Relaxed structures from a DFT study of Al substituting for Si at the coincidence interface of Si-terminated CoSi2(111) with β-Si3N4(0001)

They can include metastable forms and reference structures, such as a clean host or a free molecule. Learned potentials proposed many of the starting structures, and made any amorphous part.

A slab (AlCo20N32Si63, net moment 1 μB), relaxed in r2SCAN with the first 26 atoms held:
116
Lattice="7.5171 0 0 -3.7586 6.51 0 0 0 38.84" pbc="T T F"
Si 0.153 2.648 15.513
N -0.004 4.341 15.516
Si -1.548 5.051 15.513
Si 1.383 5.323 15.513
N 2.367 0.247 15.559
N 6.115 1.93 15.559
N 2.783 4.335 15.559
N 0.917 2.176 16.954
N -2.339 4.626 16.954
N 1.41 6.22 16.954
Si 2.268 1.125 17.071
Si 5.404 1.406 17.071
N 3.755 2.171 17.07
Si 3.593 3.981 17.071
Si 0.194 2.171 18.574
Si -1.982 5.254 18.574
Si 1.775 5.597 18.574
Si 3.755 2.171 18.934
Co 1.993 0.845 19.334
Co 5.784 1.308 19.334
Co 3.487 4.359 19.334
Co -0.004 4.341 19.508
Si 7.513 0.001 20.088
Si 3.926 0.006 20.184
Si 1.795 3.105 20.184
Si 5.544 3.401 20.184
Al 3.932 4.248 5.315
N -0.046 4.285 6.475
N 2.367 0.214 6.731
N 6.101 1.825 6.707
Si -1.694 5.107 6.683
N 2.758 4.394 6.769
Si -0.056 2.638 6.966
Si 1.301 5.128 7.028
Si 2.368 1.114 8.117
Si 5.306 1.463 8.147
N 1.003 2.227 8.226
N 3.739 2.171 8.166
Si 3.579 3.865 8.243
N -2.366 4.532 8.235
N 1.3 6.25 8.271
N 2.329 0.239 9.669
N 6.136 1.878 9.666
Si 0.174 2.613 9.711
N -0.019 4.324 9.668
N 2.765 4.367 9.703
Si -1.593 5.041 9.676
Si 1.355 5.347 9.753
Si 2.378 1.141 11.135
Si 5.324 1.495 11.145
N 3.751 2.172 11.146
N -2.393 4.577 11.15
N 0.983 2.152 11.157
Si 3.556 3.872 11.163
N 1.376 6.293 11.178
N 2.361 0.225 12.616
N 6.135 1.936 12.617
Si 0.19 2.634 12.613
N -0.006 4.338 12.605
N 2.763 4.353 12.628
Si -1.58 5.024 12.606
Si 1.368 5.36 12.628
Si 2.375 1.155 14.084
Si 5.321 1.486 14.088
N 0.973 2.15 14.072
N 3.754 2.171 14.099
Si 3.568 3.872 14.091
N -2.388 4.588 14.07
N 1.4 6.285 14.078
Si 1.888 1.034 21.674
Si 5.676 1.133 21.672
Si 3.7 4.364 21.671
Si -0.005 4.349 21.768
Co 3.808 0.016 22.447
Co 7.513 0.005 22.444
Co 1.856 3.211 22.442
Co 5.599 3.306 22.446
Si -0.037 2.173 23.226
Si 3.755 2.176 23.223
Si 1.893 5.404 23.227
Si -1.869 5.461 23.229
Si -0.005 0.014 24.755
Si 3.763 0.015 24.758
Si -1.889 3.276 24.755
Si 1.868 3.258 24.753
Co -0.014 2.183 25.512
Co 3.753 2.188 25.523
Co -1.883 5.445 25.521
Co 1.882 5.429 25.519
Si 1.868 1.105 26.283
Si 5.635 1.096 26.282
Si -0.005 4.351 26.287
Si 3.758 4.357 26.306
Si -0.009 2.191 27.81
Si 3.751 2.201 27.823
Si -1.891 5.446 27.821
Si 1.881 5.442 27.818
Co 1.883 1.102 28.584
Co 5.617 1.098 28.584
Co -0.006 4.374 28.588
Co 3.755 4.362 28.63
Si -0.007 0.03 29.357
Si 3.75 0.021 29.409
Si -1.878 3.27 29.357
Si 1.867 3.273 29.357
Si 1.87 1.115 30.868
Si 5.632 1.114 30.868
Si -0.007 4.365 30.874
Si 3.752 4.368 30.926
Co -0.007 0.054 31.634
Co -1.865 3.269 31.632
Co 1.852 3.27 31.633
Co 3.75 0.029 31.715
Si 3.753 2.213 32.259
Si -1.899 5.444 32.261
Si 1.885 5.445 32.264
